Relaxed surfaces of LaCuO3 (C2/c)

Miller indices refer to the conventional cell with roughly a = 16.9 Å, b = 5.5 Å, c = 6.0 Å, beta = 92.8°. A slab's termination, or an adsorbate's site, needn't be the most stable one. Unless it was free, the lattice is the bulk crystal's, which may come from another functional.

A (201) slab (12 Cu, 12 La and 36 O atoms), relaxed in r2SCAN+U:
60
Lattice="5.4818 0 0 2.7409 10.4464 0 0 0 29.3219" pbc="T T F"
O 5.33 2.038 7.977
O 2.64 2.092 8.098
Cu 3.984 0.894 8.418
La 4.135 4.306 8.443
Cu 1.242 0.954 8.49
O 2.782 6.061 8.779
O 5.415 6.094 8.768
O 8.104 10.203 8.889
O 5.353 10.243 8.957
La 4.099 7.988 9.13
O 5.713 3.719 10.441
O 3.015 3.811 10.612
La 6.85 6.031 10.602
Cu 1.629 2.633 10.947
O 2.775 7.955 11.046
O 5.497 7.972 11.028
Cu 4.374 2.697 11.16
La 6.867 9.83 11.432
O 5.751 1.539 11.525
O 2.973 1.631 11.678
O 5.129 5.509 12.809
O 2.376 5.62 13.006
La 4.118 7.841 13.012
Cu 3.744 4.459 13.397
O 2.704 9.718 13.436
O 5.464 9.722 13.434
Cu 6.483 4.517 13.543
La 1.366 1.147 13.912
O 5.115 3.346 13.927
O 2.391 3.463 14.124
O 5.831 7.289 15.198
O 3.108 7.406 15.394
La 6.857 9.605 15.41
Cu 1.74 6.235 15.779
O 2.759 1.03 15.888
O 5.519 1.034 15.886
Cu 4.479 6.293 15.925
La 4.105 2.91 16.31
O 5.846 5.132 16.316
O 3.094 5.243 16.513
O 5.25 9.121 17.644
O 2.471 9.212 17.797
La 1.355 0.922 17.89
Cu 3.848 8.054 18.162
O 2.725 2.779 18.294
O 5.448 2.797 18.276
Cu 6.594 8.119 18.375
La 1.373 4.721 18.72
O 5.208 6.941 18.71
O 2.51 7.033 18.881
La 4.123 2.764 20.192
O 2.869 0.509 20.365
O 5.601 0.549 20.433
O 5.441 4.691 20.543
O 2.808 4.657 20.554
Cu 6.98 9.798 20.832
La 4.088 6.446 20.879
Cu 4.239 9.858 20.904
O 5.583 8.66 21.224
O 2.892 8.714 21.345

A (11-1) slab (12 Cu, 12 La and 36 O atoms), relaxed in r2SCAN+U:
60
Lattice="8.1408 0 0 -1.9298 8.6789 0 0 0 28.8453" pbc="T T F"
O -0.488 6.905 8.506
O -0.499 4.574 9.025
Cu 0.818 5.823 9.197
O -0.218 1.398 9.546
O 3.855 1.523 9.515
Cu 6.519 5.906 9.537
La 1.822 0.363 9.81
La 5.84 0.4 9.863
O 1.794 7.232 9.932
O 5.566 7.297 10.235
O 1.766 4.858 10.487
O 5.59 4.942 10.788
La -0.149 3.175 11.117
La 3.872 3.203 11.16
Cu 1.18 6.345 11.448
O 1.899 1.993 11.499
O 5.961 1.988 11.46
Cu 4.71 6.367 11.552
O 0.188 7.776 12.083
O 3.756 7.806 12.209
O 0.182 5.387 12.668
O 3.739 5.418 12.797
Cu -0.878 6.781 13.203
O 4.122 2.491 13.416
O 0.021 2.472 13.46
Cu 2.906 6.869 13.549
La 2.075 1.264 13.772
La 6.149 1.262 13.766
O 6.313 8.193 13.89
O 2.155 8.32 14.387
O 6.331 5.821 14.458
O 2.173 5.949 14.955
La 0.199 4.198 15.073
La 4.267 4.201 15.08
Cu 5.58 7.273 15.297
O 2.254 2.99 15.385
O 6.293 2.972 15.429
Cu 1.223 7.36 15.642
O 6.676 0.045 16.048
O 2.093 0.076 16.177
O 4.73 6.336 16.636
O 0.157 6.365 16.762
O 0.375 3.47 17.346
Cu 3.776 7.775 17.293
O 4.454 3.474 17.385
Cu -0.835 7.796 17.397
La 2.423 2.288 17.728
La 6.544 2.259 17.685
O 4.826 0.521 18.057
O 0.509 0.604 18.358
O 2.92 6.845 18.611
O -1.449 6.91 18.913
La 0.452 5.1 19.035
La 4.576 5.062 18.983
O 6.561 3.939 19.33
O 2.492 4.064 19.299
Cu 1.967 8.235 19.308
Cu -0.473 8.318 19.648
O 2.774 0.889 19.821
O 0.833 7.237 20.339

A (111) slab (12 Cu, 12 La and 36 O atoms), relaxed in r2SCAN+U:
60
Lattice="8.1408 0 0 1.7615 8.7146 0 0 0 28.7849" pbc="T T F"
O 7.657 1.121 8.509
O 7.622 3.463 8.988
Cu 0.81 2.227 9.182
Cu 6.511 2.129 9.519
O 3.766 6.542 9.497
O 7.837 6.665 9.531
La 5.753 7.649 9.847
La 1.735 7.701 9.803
O 1.817 0.839 9.923
O 5.595 0.736 10.249
O 1.728 3.214 10.47
O 5.538 3.108 10.733
La 3.792 4.837 11.129
La 7.914 4.871 11.086
Cu 1.175 1.716 11.433
O 5.88 6.056 11.437
Cu 4.699 1.672 11.529
O 1.819 6.058 11.477
O 0.236 0.256 12.083
O 3.799 0.208 12.207
O 8.268 2.657 12.624
O 3.683 2.609 12.746
Cu 7.261 1.231 13.175
O 4.036 5.539 13.388
O 8.075 5.559 13.432
Cu 2.903 1.139 13.52
La 6.058 6.769 13.745
La 1.983 6.766 13.753
O 8.127 8.515 13.89
O 6.277 2.188 14.395
O 3.97 8.395 14.39
O 2.12 2.069 14.895
La 4.19 3.814 15.04
La 8.264 3.817 15.032
Cu 5.582 0.73 15.264
O 2.173 5.024 15.353
O 6.211 5.044 15.397
Cu 1.224 0.638 15.61
O 6.564 7.974 16.038
O 1.979 7.926 16.161
O 4.686 1.661 16.578
O 8.25 1.612 16.701
Cu 3.786 0.196 17.255
O 4.368 4.528 17.348
O 8.428 4.525 17.308
Cu 7.31 0.153 17.352
La 2.334 5.712 17.699
La 6.455 5.746 17.656
O 4.709 7.475 18.052
O 8.519 7.369 18.315
O 2.891 1.132 18.536
O 6.668 1.03 18.862
La 4.494 2.934 18.938
La 8.512 2.882 18.982
O 2.41 3.918 19.254
O 6.481 4.041 19.288
Cu 3.737 8.454 19.266
Cu 9.438 8.357 19.603
O 2.625 7.121 19.797
O 0.829 0.747 20.276
